Relaxed structures from a DFT study of C on Ga's site at the perfect screw dislocation in GaAs (F-43m)

They can include metastable forms and reference structures, such as a clean host or a free molecule. Learned potentials proposed many of the starting structures, and made any amorphous part.

The defect in the dipole's cell (As288CGa287, charge +1), relaxed in r2SCAN:
576
Lattice="21.2493 -19.6576 2.0034 20.655 19.6576 -2.0062 0 0 16.0337" pbc="T T T"
Ga 30.107 10.222 -0.962
Ga 13.834 6.895 -0.674
As 13.836 9.353 -0.745
As 27.784 9.433 -0.728
As 25.457 6.197 -0.55
Ga 16.151 10.182 -0.598
Ga 23.12 10.263 -0.56
As 16.149 12.638 -0.564
Ga 25.432 13.552 -0.586
As 18.507 6.127 -0.5
Ga 20.815 6.969 -0.481
As 20.807 9.423 -0.526
As 23.113 12.718 -0.503
Ga 18.459 13.477 -0.474
Ga 18.537 3.675 -0.352
As 18.434 15.931 -0.327
Ga 20.735 16.784 -0.295
Ga 16.433 0.381 -0.036
Ga 23.273 0.446 -0.029
Ga 40.721 0.4 0.033
As 20.654 19.232 -0.025
Ga 5.79 0.479 0.116
As 25.696 -3.653 0.39
Ga 14.126 -2.958 0.388
As 5.688 2.92 0.389
Ga 35.985 3.604 0.43
Ga 28.018 -2.853 0.469
As 33.659 2.72 0.583
Ga 8.003 3.694 0.624
As 11.857 -3.888 0.698
As 8.008 6.162 0.737
As 30.397 -6.949 0.836
Ga 11.813 -6.304 0.778
Ga 31.283 6.919 0.914
As 10.332 9.405 0.983
As 31.287 9.38 0.987
As 9.462 -6.98 1.126
Ga 10.327 6.941 1.065
Ga 32.698 -6.133 1.185
Ga 12.656 10.193 1.207
As 32.664 -3.632 1.264
As 12.727 2.784 1.334
As 28.97 6.119 1.255
Ga 26.617 10.27 1.304
Ga 28.943 3.652 1.38
As 15.014 6.095 1.375
As 17.32 9.383 1.425
As 24.293 9.456 1.429
As 26.618 12.732 1.37
Ga 14.974 13.46 1.421
Ga 7.043 -2.772 1.532
Ga 15.028 3.636 1.524
As 21.984 6.159 1.533
Ga 17.327 6.927 1.479
Ga 24.292 7.003 1.466
Ga 19.632 10.22 1.478
As 19.622 12.675 1.525
Ga 21.932 13.515 1.525
As 4.741 -3.645 1.589
Ga 35.007 -2.914 1.577
As 26.618 2.938 1.585
As 10.716 -0.571 1.665
As 19.71 2.852 1.689
Ga 22.008 3.707 1.677
As 21.897 15.967 1.681
As 34.824 -0.474 1.928
Ga 12.95 0.368 1.924
As 17.514 -0.454 2.033
As 24.455 -0.379 2.024
Ga 2.28 0.436 2.008
Ga 19.807 0.405 1.984
Ga 37.178 0.369 2.016
Ga 26.727 0.527 1.955
As 6.96 -0.336 2.099
As 20.004 -16.807 2.297
Ga 22.309 -15.955 2.312
As 22.223 -3.678 2.3
Ga 17.575 -2.906 2.282
Ga 24.53 -2.824 2.348
As 22.282 -13.5 2.448
As 19.931 -6.983 2.448
As 15.273 -3.758 2.409
As 37.156 2.811 2.392
Ga 4.534 3.729 2.41
Ga 17.624 -12.746 2.496
Ga 24.593 -12.665 2.522
As 17.619 -10.288 2.546
Ga 19.936 -9.441 2.497
Ga 15.279 -6.213 2.544
Ga 22.244 -6.135 2.454
As 15.301 -13.594 2.592
As 24.589 -10.205 2.551
As 26.898 -6.909 2.607
As 29.212 -3.654 2.599
Ga 10.614 -2.919 2.617
Ga 26.9 -9.367 2.684
As 9.176 3.011 2.725
Ga 12.962 -9.495 2.764
As 12.968 -7.043 2.778
Ga 29.225 -6.128 2.786
Ga 32.427 3.498 2.751
As 32.422 5.998 2.841
Ga 30.111 10.231 3.042
Ga 9.078 0.605 3.071
As 11.521 6.11 3.137
As 33.906 -7.004 3.188
Ga 8.29 -6.107 3.193
Ga 11.524 3.641 3.232
Ga 31.454 -2.866 3.285
Ga 13.836 6.925 3.334
Ga 27.791 6.97 3.28
As 13.826 9.39 3.258
As 27.789 9.431 3.269
As 8.317 -3.636 3.365
As 30.082 2.585 3.353
Ga 16.147 10.198 3.408
Ga 23.116 10.256 3.448
As 16.138 12.655 3.439
Ga 25.427 13.543 3.412
C 29.92 0.609 3.538
As 18.499 6.115 3.507
As 25.464 6.189 3.462
Ga 20.808 6.962 3.527
As 20.803 9.416 3.481
As 23.111 12.709 3.502
Ga 18.451 13.488 3.534
As 36.206 -3.743 3.557
As 16.217 2.811 3.589
Ga 25.468 3.744 3.609
Ga 38.511 -2.903 3.69
Ga 3.545 -2.837 3.651
As 23.177 2.887 3.7
Ga 18.526 3.66 3.655
As 18.42 15.942 3.68
Ga 20.723 16.792 3.716
As 38.431 -0.454 3.948
As 28.146 -0.197 3.908
As 3.387 -0.398 3.993
As 20.988 -0.423 4.005
Ga 16.271 0.372 3.974
Ga 23.271 0.44 3.984
Ga 40.731 0.403 4.002
As 20.631 19.24 3.989
As 13.943 -0.485 4.074
Ga 5.655 0.437 4.078
Ga 33.728 0.429 4.052
As 31.362 -0.419 4.156
As 23.479 -16.773 4.291
Ga 18.82 -15.999 4.33
As 18.743 -3.731 4.298
Ga 21.044 -2.873 4.271
Ga 18.759 -6.187 4.444
As 25.755 -3.575 4.41
Ga 14.081 -2.93 4.394
As 5.71 2.906 4.397
As 18.799 -13.541 4.477
As 25.761 -13.473 4.531
Ga 21.115 -12.693 4.46
As 21.112 -10.232 4.502
Ga 23.429 -9.384 4.539
As 16.448 -7.038 4.532
As 23.434 -6.917 4.482
Ga 28.096 -2.73 4.506
Ga 35.983 3.637 4.463
Ga 14.109 -12.822 4.647
Ga 16.442 -9.499 4.567
Ga 25.755 -6.06 4.573
Ga 28.075 -12.653 4.702
As 14.124 -10.356 4.714
As 28.076 -10.197 4.708
As 11.747 -3.67 4.682
As 33.666 2.816 4.684
Ga 7.998 3.832 4.683
As 30.407 -6.956 4.85
Ga 11.76 -6.156 4.776
As 7.987 6.256 4.759
Ga 30.402 -9.417 4.936
Ga 31.273 6.909 4.91
As 10.336 9.42 4.991
As 31.286 9.374 4.983
As 9.452 -6.961 5.138
Ga 10.333 6.959 5.07
Ga 32.74 -6.212 5.162
As 32.754 -3.77 5.228
As 28.97 6.096 5.23
Ga 12.656 10.213 5.232
Ga 26.607 10.272 5.297
As 12.72 2.733 5.371
Ga 28.952 3.619 5.385
As 15.008 6.078 5.376
As 17.318 9.381 5.426
As 24.289 9.45 5.435
As 26.603 12.727 5.374
Ga 14.971 13.464 5.437
Ga 7.061 -2.814 5.504
Ga 15.026 3.612 5.538
As 21.981 6.159 5.539
Ga 17.322 6.921 5.484
Ga 24.29 6.997 5.472
Ga 19.632 10.221 5.483
As 19.625 12.678 5.527
Ga 21.937 13.521 5.528
As 4.747 -3.66 5.587
Ga 35.052 -2.92 5.564
As 26.624 2.92 5.623
Ga 9.042 0.553 5.678
As 19.708 2.851 5.692
Ga 22.005 3.707 5.681
As 21.908 15.977 5.68
As 35.029 -0.481 5.905
Ga 26.797 0.491 5.917
As 17.512 -0.461 5.976
As 6.833 -0.393 6.028
As 24.48 -0.375 5.997
Ga 2.274 0.438 6.049
Ga 19.796 0.402 5.953
Ga 37.304 0.373 5.992
Ga 12.855 0.327 6.137
As 20 -16.808 6.297
Ga 22.306 -15.96 6.312
As 22.221 -3.678 6.309
Ga 17.565 -2.909 6.273
As 15.266 -3.766 6.387
Ga 24.522 -2.816 6.353
As 37.183 2.808 6.394
Ga 4.53 3.728 6.39
As 22.285 -13.504 6.453
Ga 17.626 -12.733 6.505
Ga 24.597 -12.662 6.528
Ga 19.937 -9.436 6.506
As 19.932 -6.98 6.458
Ga 15.277 -6.221 6.535
Ga 22.244 -6.134 6.461
As 15.308 -13.57 6.619
As 17.621 -10.278 6.559
As 24.591 -10.204 6.558
As 26.907 -6.917 6.614
As 29.259 -3.636 6.621
Ga 12.956 -9.498 6.733
Ga 26.909 -9.381 6.683
As 12.96 -7.041 6.721
As 9.171 2.868 6.657
Ga 29.226 -6.103 6.786
Ga 10.612 -3.019 6.829
Ga 32.403 3.654 6.831
As 32.456 6.112 6.865
As 31.646 -0.522 6.992
Ga 30.106 10.224 7.042
As 10.7 -0.593 7.087
As 11.506 6.104 7.138
As 33.898 -6.983 7.23
Ga 8.269 -6.115 7.209
Ga 31.583 -2.926 7.183
Ga 11.48 3.64 7.206
Ga 27.778 6.99 7.246
Ga 13.834 6.901 7.334
As 13.834 9.358 7.255
As 27.781 9.442 7.256
As 8.273 -3.657 7.403
As 30.112 2.845 7.385
Ga 16.149 10.187 7.414
As 16.145 12.643 7.443
Ga 25.43 13.555 7.422
As 18.506 6.128 7.514
As 25.462 6.184 7.464
Ga 20.814 6.97 7.534
As 20.806 9.425 7.489
Ga 23.119 10.265 7.452
As 23.111 12.72 7.511
Ga 18.456 13.481 7.539
As 36.201 -3.74 7.579
As 16.24 2.818 7.604
Ga 25.465 3.735 7.629
Ga 38.505 -2.902 7.709
Ga 3.559 -2.827 7.65
As 23.168 2.891 7.707
Ga 18.536 3.675 7.661
As 18.432 15.935 7.683
Ga 20.735 16.786 7.719
Ga 33.761 0.319 7.918
As 38.426 -0.454 7.985
As 3.483 -0.383 8.004
As 20.952 -0.416 7.998
As 27.813 -0.381 8.018
Ga 16.434 0.382 7.974
Ga 23.25 0.443 7.952
Ga 40.716 0.402 8.026
As 20.649 19.235 7.977
As 14.194 -0.506 8.059
Ga 5.788 0.48 8.13
As 23.472 -16.769 8.299
Ga 18.83 -15.992 8.339
As 18.729 -3.718 8.302
Ga 21.031 -2.865 8.271
As 25.701 -3.656 8.413
Ga 14.126 -2.957 8.401
Ga 30.025 0.532 8.421
As 5.687 2.92 8.403
As 18.803 -13.54 8.481
As 25.763 -13.473 8.541
Ga 21.115 -12.698 8.465
As 21.106 -10.243 8.508
Ga 23.419 -9.403 8.547
As 16.443 -7.014 8.54
As 23.411 -6.948 8.489
Ga 18.755 -6.174 8.451
Ga 28.008 -2.804 8.501
Ga 35.978 3.618 8.454
Ga 16.447 -9.47 8.577
Ga 25.724 -6.111 8.577
As 33.675 2.742 8.641
Ga 8.002 3.693 8.639
Ga 14.129 -12.745 8.663
Ga 28.07 -12.632 8.745
As 14.125 -10.284 8.724
As 28.075 -10.181 8.733
As 11.857 -3.887 8.711
Ga 11.813 -6.303 8.789
As 8.007 6.16 8.752
Ga 30.407 -9.409 8.948
As 30.407 -6.942 8.856
Ga 31.283 6.971 8.928
As 10.333 9.399 8.998
As 31.293 9.422 9.003
As 9.462 -6.978 9.135
Ga 10.327 6.937 9.08
Ga 32.719 -6.151 9.205
As 28.94 6.261 9.245
Ga 12.665 10.169 9.223
As 32.72 -3.677 9.287
As 12.727 2.784 9.35
Ga 28.946 3.843 9.328
Ga 26.615 10.28 9.301
As 15.012 6.099 9.388
As 17.318 9.385 9.439
As 24.293 9.46 9.44
As 26.618 12.739 9.376
Ga 14.981 13.445 9.441
Ga 7.041 -2.772 9.546
Ga 15.028 3.639 9.539
As 21.986 6.161 9.547
Ga 17.327 6.928 9.494
Ga 24.294 7.007 9.472
Ga 19.632 10.222 9.493
As 19.619 12.677 9.541
Ga 21.931 13.517 9.54
As 4.739 -3.643 9.601
Ga 35.043 -2.925 9.595
As 26.66 2.917 9.616
As 10.718 -0.571 9.68
As 19.706 2.854 9.704
Ga 22.002 3.707 9.69
As 21.894 15.969 9.697
As 34.944 -0.479 9.915
Ga 12.953 0.368 9.939
Ga 26.608 0.453 9.944
As 17.512 -0.45 10.045
As 24.348 -0.394 10.018
Ga 2.277 0.435 10.019
Ga 19.804 0.408 9.991
Ga 37.252 0.379 10.016
As 6.956 -0.336 10.114
As 20.007 -16.806 10.306
Ga 22.311 -15.955 10.324
As 22.198 -3.69 10.31
Ga 17.576 -2.901 10.295
Ga 24.496 -2.836 10.348
As 15.275 -3.75 10.424
As 37.183 2.819 10.397
Ga 4.533 3.727 10.426
As 22.282 -13.5 10.462
Ga 17.629 -12.739 10.51
Ga 24.594 -12.664 10.536
Ga 19.935 -9.443 10.511
As 19.924 -6.986 10.462
Ga 22.232 -6.144 10.466
As 15.313 -13.578 10.612
As 17.621 -10.282 10.562
As 24.591 -10.205 10.566
As 26.909 -6.908 10.624
Ga 15.284 -6.203 10.558
As 29.266 -3.626 10.627
Ga 10.616 -2.917 10.631
Ga 26.904 -9.365 10.698
As 9.174 3.01 10.742
Ga 12.969 -9.471 10.778
As 12.973 -7.024 10.792
Ga 29.237 -6.1 10.8
Ga 32.484 3.664 10.751
As 32.481 6.121 10.855
Ga 30.01 0.642 10.962
Ga 9.076 0.604 11.086
Ga 30.114 10.257 11.059
As 33.922 -7.04 11.204
Ga 8.292 -6.103 11.204
Ga 11.523 3.639 11.249
As 11.52 6.107 11.154
Ga 31.579 -2.941 11.33
As 30.134 3.043 11.29
Ga 27.764 7.045 11.283
As 13.828 9.38 11.283
As 27.78 9.487 11.287
As 8.318 -3.633 11.379
Ga 13.838 6.918 11.354
Ga 16.148 10.191 11.429
Ga 25.431 13.537 11.43
As 18.5 6.117 11.523
As 25.461 6.201 11.472
Ga 20.811 6.962 11.541
As 20.805 9.417 11.497
Ga 23.118 10.258 11.461
As 16.141 12.648 11.463
As 23.111 12.711 11.517
As 36.227 -3.758 11.578
As 16.216 2.815 11.606
Ga 25.471 3.75 11.585
Ga 18.453 13.485 11.555
Ga 38.526 -2.906 11.711
Ga 3.543 -2.84 11.668
As 23.176 2.897 11.714
Ga 18.525 3.661 11.672
As 18.422 15.94 11.706
Ga 20.725 16.791 11.738
As 27.912 -0.325 11.94
As 38.467 -0.454 11.964
As 3.38 -0.4 12.009
As 20.962 -0.421 12.026
Ga 16.277 0.376 11.993
Ga 33.959 0.376 12.035
Ga 40.757 0.403 12.021
Ga 23.231 0.451 11.991
As 20.632 19.239 12.019
As 13.948 -0.48 12.093
Ga 5.65 0.434 12.094
As 31.728 -0.579 12.224
As 23.478 -16.774 12.306
Ga 18.837 -15.993 12.344
As 18.741 -3.724 12.316
Ga 21.039 -2.871 12.286
As 25.691 -3.641 12.41
Ga 14.086 -2.925 12.411
As 5.707 2.903 12.415
As 18.805 -13.538 12.492
As 25.758 -13.477 12.548
Ga 21.117 -12.696 12.476
As 21.106 -10.239 12.518
As 16.457 -7.018 12.548
As 23.41 -6.942 12.495
Ga 18.765 -6.177 12.461
Ga 27.988 -2.771 12.461
Ga 36.015 3.644 12.463
Ga 16.463 -9.471 12.583
Ga 23.42 -9.401 12.554
Ga 25.723 -6.103 12.581
As 33.711 2.788 12.625
Ga 14.153 -12.751 12.659
Ga 28.072 -12.66 12.718
As 14.15 -10.303 12.731
As 28.072 -10.206 12.724
As 11.751 -3.66 12.7
Ga 7.996 3.829 12.7
Ga 11.764 -6.144 12.793
As 7.985 6.252 12.777
As 30.408 -6.975 12.863
Ga 31.293 6.957 12.919
Ga 30.398 -9.431 12.95
As 10.335 9.411 13.009
As 31.293 9.411 13.005
Ga 10.331 6.951 13.088
As 9.455 -6.941 13.156
Ga 32.761 -6.31 13.199
As 32.805 -3.893 13.265
Ga 28.914 3.803 13.309
As 28.952 6.233 13.251
Ga 12.659 10.186 13.267
Ga 26.608 10.273 13.335
As 12.72 2.733 13.39
As 15.009 6.077 13.399
As 17.32 9.378 13.446
As 26.604 12.727 13.403
Ga 7.062 -2.816 13.521
Ga 17.324 6.919 13.503
Ga 24.29 7.006 13.482
As 24.288 9.456 13.454
Ga 19.634 10.219 13.501
As 19.628 12.675 13.546
Ga 14.975 13.448 13.466
Ga 21.94 13.519 13.547
As 4.748 -3.665 13.604
Ga 35.076 -2.968 13.595
As 26.635 2.946 13.61
Ga 15.026 3.611 13.559
As 21.983 6.161 13.558
Ga 9.041 0.551 13.694
As 19.708 2.854 13.711
Ga 22.004 3.709 13.694
As 21.911 15.974 13.7
As 35.15 -0.513 13.934
Ga 26.696 0.505 13.878
As 17.516 -0.456 14.002
As 6.831 -0.394 14.045
As 24.423 -0.382 14.02
Ga 19.8 0.406 13.985
Ga 37.394 0.377 14.034
Ga 2.276 0.435 14.073
Ga 12.856 0.327 14.155
As 20.009 -16.808 14.314
Ga 22.312 -15.961 14.33
As 22.211 -3.68 14.326
Ga 17.57 -2.905 14.295
As 15.271 -3.758 14.407
Ga 24.512 -2.829 14.36
As 37.199 2.809 14.404
Ga 4.53 3.726 14.41
As 22.285 -13.506 14.471
Ga 17.639 -12.727 14.521
Ga 24.596 -12.667 14.547
Ga 19.941 -9.435 14.524
As 19.93 -6.979 14.476
Ga 22.24 -6.137 14.478
As 15.325 -13.56 14.627
As 17.628 -10.273 14.576
As 24.585 -10.212 14.574
As 26.893 -6.936 14.624
Ga 15.284 -6.211 14.555
As 29.207 -3.674 14.59
Ga 26.903 -9.395 14.7
As 12.965 -7.023 14.741
As 31.721 -0.638 14.749
As 9.169 2.866 14.674
Ga 32.51 3.652 14.733
Ga 12.967 -9.475 14.751
Ga 29.213 -6.136 14.795
Ga 10.613 -3.018 14.848
As 32.465 6.108 14.861
Ga 31.534 -3.06 15.137
As 10.7 -0.593 15.106
Ga 8.27 -6.112 15.232
Ga 11.478 3.639 15.225
As 11.505 6.102 15.157
As 33.905 -7.015 15.277
As 30.135 3 15.276
Ga 27.782 6.977 15.316
As 8.274 -3.656 15.423
Ga 29.821 0.646 15.411
As 36.201 -3.755 15.622
As 16.241 2.817 15.624
Ga 25.456 3.756 15.605
Ga 38.505 -2.907 15.737
Ga 3.562 -2.831 15.67
As 23.172 2.891 15.722
Ga 33.837 0.341 15.855
As 38.432 -0.461 16.048
As 3.485 -0.387 16.025
As 20.971 -0.413 16.035
As 27.788 -0.405 16.007
As 14.193 -0.506 16.081
As 23.473 -16.771 16.321
As 18.736 -3.716 16.325
Ga 21.04 -2.863 16.298
Ga 18.844 -15.988 16.356
As 18.808 -13.537 16.501
Ga 21.12 -12.696 16.484
As 21.108 -10.24 16.527
As 23.411 -6.945 16.506
Ga 18.759 -6.172 16.471
As 25.762 -13.475 16.561
Ga 16.452 -9.47 16.594
Ga 23.421 -9.402 16.565
As 16.446 -7.013 16.56
Ga 25.724 -6.114 16.588
Ga 14.14 -12.743 16.668
As 14.128 -10.283 16.739
Ga 28.069 -12.635 16.763
As 28.072 -10.183 16.752
Ga 30.406 -9.417 16.964
